Relaxed point defects in Co3O4 (Fd-3m)

Each is one defect in a periodic cell, named by the atoms that it adds and removes. Nearby atoms may have rearranged, and its site needn't be the most stable one. Unless it was free, the lattice is the bulk crystal's, which may come from another functional.

One O vacancy (Co48O63), relaxed in r2SCAN:
111
Lattice="-8.0447 -8.0447 0 8.0447 0 -8.0447 0 -8.0447 8.0447" pbc="T T T"
Co 1.007 -7.041 -7.041
Co 5.03 -3.019 -7.045
Co 4.025 -6.031 -6.031
Co 2.02 -4.021 -6.03
Co 8.042 -2.014 -6.031
Co 6.032 -0.008 -6.03
O -0.108 -8.155 -5.926
O 2.122 -5.926 -5.926
O 3.929 -4.127 -5.926
O 6.138 -1.918 -5.926
O -0.107 -9.963 -4.127
O -1.905 -8.164 -4.128
O 3.929 -5.926 -4.127
O 2.13 -4.128 -4.128
Co -0.004 -8.053 -4.021
Co 2.02 -6.03 -4.021
Co 4.084 -4.015 -4.015
Co 6.027 -2.073 -4.015
O 1.904 -7.937 -3.915
O 0.109 -6.142 -3.915
O 4.154 -2.143 -3.922
Co 1.012 -11.064 -3.019
Co -3.009 -7.044 -3.025
Co 5.03 -7.045 -3.019
Co 1.011 -3.025 -3.025
O -2.112 -10.187 -2.143
O 0.105 -7.94 -2.117
O 1.907 -6.138 -2.117
Co 6.027 -4.015 -2.073
O 4.154 -3.922 -2.143
Co 2.011 -8.045 -2.011
Co 0.001 -6.035 -2.009
Co 8.042 -6.031 -2.014
Co -2.009 -4.024 -2.012
Co 4.028 -2.017 -2.017
O -0.107 -12.172 -1.918
O 2.12 -9.949 -1.905
O -4.125 -8.156 -1.908
O 3.916 -8.154 -1.905
O -1.904 -5.931 -1.899
O 6.138 -5.926 -1.918
O -0.102 -4.129 -1.899
O 2.122 -1.908 -1.908
Co -1.014 -9.052 -1.008
Co 3.019 -5.02 -1.008
O -0.108 -13.971 -0.111
O -1.905 -12.173 -0.119
O -4.125 -9.953 -0.111
O 3.916 -9.949 -0.109
O -5.925 -8.153 -0.108
O 2.117 -8.15 -0.106
O -0.108 -5.926 -0.105
O -1.906 -4.128 -0.111
Co -0.004 -12.065 -0.008
Co 2.011 -10.055 0
Co -4.02 -8.044 0
Co 4.022 -8.045 0
Co -2.009 -6.027 0.009
Co 6.032 -6.03 -0.008
Co -0.007 -4.024 0.009
Co 2.011 -2.014 0
O 1.904 -11.96 0.108
O 0.105 -10.161 0.104
O -2.114 -7.933 0.111
O 5.927 -7.937 0.108
O -3.914 -6.139 0.11
O 4.128 -6.138 0.104
O 1.9 -3.919 0.111
O 0.105 -2.12 0.11
Co -3.009 -11.069 1
Co 1.005 -7.038 1.007
O -2.118 -14.187 1.902
O 0.109 -11.96 1.902
O -6.143 -10.164 1.906
O 1.907 -10.161 1.907
O -3.914 -7.935 1.906
O 4.128 -7.94 1.907
O -2.117 -6.112 1.933
O 0.078 -3.917 1.933
Co 0.001 -10.054 2.01
Co -2.009 -8.036 2.018
Co 4.02 -6.035 2.01
Co 2.002 -4.024 2.018
O -4.134 -12.174 2.114
O -1.904 -9.944 2.114
O -0.108 -8.149 2.119
O 2.116 -5.926 2.119
Co -1.005 -13.074 3.016
Co 3.019 -9.052 3.025
Co -5.031 -9.047 3.019
Co -1.11 -4.924 3.121
O -4.134 -13.976 3.916
O -5.923 -12.173 3.917
O -0.102 -9.944 3.916
O -1.906 -8.155 3.917
Co -4.021 -12.069 4.02
Co -2.009 -10.057 4.02
Co -0.007 -8.036 4.02
Co 2.002 -6.027 4.02
O -2.115 -11.963 4.126
O -3.914 -10.165 4.126
O 1.9 -7.933 4.126
O 0.078 -6.112 4.128
O -6.143 -14.183 5.925
O -3.914 -11.963 5.925
O -2.115 -10.165 5.925
O 0.105 -7.935 5.925
Co -4.021 -10.057 6.032
Co 2.011 -8.044 6.031
Co -5.031 -13.07 7.042
Co -1.008 -9.047 7.042
